Relaxed surfaces of PbLa2S4 (I-42d)

Miller indices refer to the conventional cell with roughly a = 8.8 Å, c = 8.8 Å. A slab's termination, or an adsorbate's site, needn't be the most stable one. Unless it was free, the lattice is the bulk crystal's, which may come from another functional.

A (100) slab (12 La, 6 Pb and 24 S atoms), relaxed in r2SCAN+rVV10 with the first 14 atoms held:
42
Lattice="8.7438 0 0 0 8.7859 0 0 0 28.1633" pbc="T T F"
Pb 6.558 0 12.213
Pb 4.372 4.393 12.213
S 3.87 1.528 12.869
S 7.06 2.865 12.869
La 1.093 2.196 13.401
S 1.684 5.049 13.741
S 0.502 8.13 13.741
La 7.651 5.581 14.409
La 3.279 7.598 14.409
S 4.874 5.049 15.078
S 6.056 8.13 15.078
La 5.465 2.196 15.418
S 2.688 1.528 15.95
S 8.242 2.865 15.95
Pb 2.135 4.754 7.949
Pb 0.051 8.424 7.949
S 8.173 5.801 8.312
S 2.757 7.378 8.312
S 6.126 0.589 9.017
S 4.804 3.804 9.017
La 5.465 6.589 9.2
La 3.453 1.23 10.078
La 7.476 3.163 10.078
S 0.595 0.628 10.41
S 1.591 3.765 10.41
La 1.093 6.589 11.215
S 7.043 5.858 11.476
S 3.886 7.321 11.476
Pb 2.357 4.424 16.841
Pb 8.573 8.754 16.841
S 8.128 5.99 17.229
S 2.802 7.189 17.229
S 6.007 0.655 18.01
S 4.923 3.738 18.01
La 5.465 6.589 18.667
La 3.242 1.235 18.847
La 7.688 3.158 18.847
S 0.463 0.596 19.404
S 1.723 3.797 19.404
La 1.093 6.589 19.702
S 7.314 5.447 20.475
S 3.615 7.732 20.475

A (112) slab (12 La, 6 Pb and 24 S atoms), relaxed in r2SCAN+rVV10 with the first 18 atoms held:
42
Lattice="7.5967 0 0 0 12.4252 0 0 0 26.0787" pbc="T T F"
S 5.223 4.65 11.108
S 1.425 10.881 11.108
S 2.761 6.829 11.395
S 6.559 8.702 11.395
S 0.416 1.544 11.818
S 4.215 1.563 11.818
La 2.422 3.819 12.357
La 6.22 11.712 12.357
S 0.236 5.596 13.172
La 5.054 6.926 13.178
La 1.255 8.606 13.178
S 4.034 9.935 13.172
Pb 2.467 0 13.661
Pb 6.266 3.106 13.661
S 3.941 4.669 14.683
S 0.143 10.863 14.683
S 5.277 0.617 14.971
S 1.478 2.49 14.971
S 0.582 0.233 7.924
S 4.381 2.874 7.924
S 5.512 7.615 8.249
S 1.714 7.916 8.249
La 3.653 5.449 8.828
La 7.452 10.082 8.828
La 2.74 0.98 9.417
La 6.539 2.127 9.417
S 1.46 3.742 9.594
S 5.259 11.79 9.594
Pb 7.465 6.466 9.864
Pb 3.667 9.065 9.864
S 2.862 7.766 15.612
S 6.66 7.766 15.612
La 0.973 5.349 15.908
La 4.772 10.182 15.908
La 7.532 0.78 16.681
La 3.734 2.326 16.681
S 6.369 3.505 17.017
S 2.571 12.026 17.017
Pb 4.605 5.908 17.137
Pb 0.806 9.624 17.137
S 2.524 4.426 18.074
S 6.323 11.105 18.074

A (110) slab (16 La, 8 Pb and 32 S atoms), relaxed in r2SCAN+rVV10 with the first 18 atoms held:
56
Lattice="7.5967 0 0 -2.4675 14.3014 0 0 0 28.0652" pbc="T T F"
S 2.756 2.553 12.489
S 4.038 6.128 12.47
S 5.32 9.704 12.489
S -0.994 13.279 12.47
La -0.046 1.304 13.32
La 2.519 8.455 13.32
S 6.647 4.064 13.416
S 1.615 11.215 13.416
Pb 3.798 0 14.033
Pb -1.234 7.151 14.033
S 1.576 5.841 14.649
S 4.14 12.992 14.649
La 3.869 4.059 14.746
La -1.164 11.21 14.746
S 1.747 1.843 15.576
S 5.546 1.843 15.595
S 0.513 8.994 15.595
S 4.312 8.994 15.576
Pb 1.718 3.621 7.97
S 3.954 2.115 8.364
S -1.01 9.274 8.463
La 6.165 0.369 8.808
La 1.122 7.682 8.923
S -0.692 5.526 9.301
S 3.007 5.531 9.331
S 1.876 12.659 9.282
S -1.932 12.873 9.303
S 0.389 2.344 9.999
La 2.597 0.432 10.311
La 5.167 7.718 10.305
S 2.826 9.381 10.31
Pb -0.051 10.938 10.533
Pb 5.056 3.781 10.685
S 5.441 0.539 11.55
La 3.782 11.965 11.552
La 1.225 4.876 11.695
S 0.301 7.618 11.662
La 0.093 4.082 16.421
S 0.36 13.016 16.42
S 5.313 5.777 16.489
La 2.667 11.17 16.456
Pb 4.971 14.214 17.298
Pb 2.378 7.409 17.619
La 3.765 1.23 17.725
La -1.321 8.513 17.788
S 5.445 11.288 17.753
S 2.739 3.936 18.093
S 2.698 13.24 18.716
S 6.425 2.617 18.76
S 0.107 6.062 18.815
S 1.217 9.733 18.771
La 5.113 5.14 19.226
La 0.128 12.185 19.175
S 4.297 7.684 19.641
S 1.785 0.534 19.7
Pb 1.068 3.109 20.117

A (211) slab (12 La, 6 Pb and 24 S atoms), relaxed in r2SCAN+rVV10 with the first 18 atoms held:
42
Lattice="7.5967 0 0 -0.0486 12.3953 0 0 0 26.347" pbc="T T F"
S 4.092 2.401 11.183
S 0.284 8.589 11.188
S 1.567 4.557 11.359
S 5.272 6.329 11.404
S 2.981 11.594 11.944
S 6.779 11.603 11.961
La 5.102 9.26 12.336
Pb 1.282 1.577 12.373
S 2.809 7.67 13.146
S 6.554 3.245 13.212
La 3.752 4.742 13.305
Pb 0 6.228 13.269
La 5.035 0.806 13.643
La 1.304 10.103 13.79
S 2.849 2.402 14.772
S 6.608 8.609 14.766
S 4.083 10.764 14.943
S 0.24 0.141 14.988
S 2.836 0.4 8.058
S 0.519 5.452 8.409
S 4.299 5.104 8.453
Pb 6.065 7.196 8.775
La 2.385 3.082 8.896
S 0.043 1.501 9.543
S 3.748 9.375 9.555
Pb 4.813 12.328 9.692
La 1.239 11.136 9.838
La 2.461 6.949 10.139
La 6.402 3.903 10.295
S 5.469 5.483 15.379
S 1.76 5.478 15.861
La 0.037 3.087 16.169
Pb 3.561 8.117 16.16
S 5.309 1.311 16.773
La 6.308 10.868 16.804
Pb 2.596 0.228 16.907
S 1.248 9.535 16.96
La 7.159 6.969 17.187
La 3.954 3.82 17.279
S 5.239 8.764 18.241
S 1.764 2.355 18.265
S 6.415 4.55 18.384
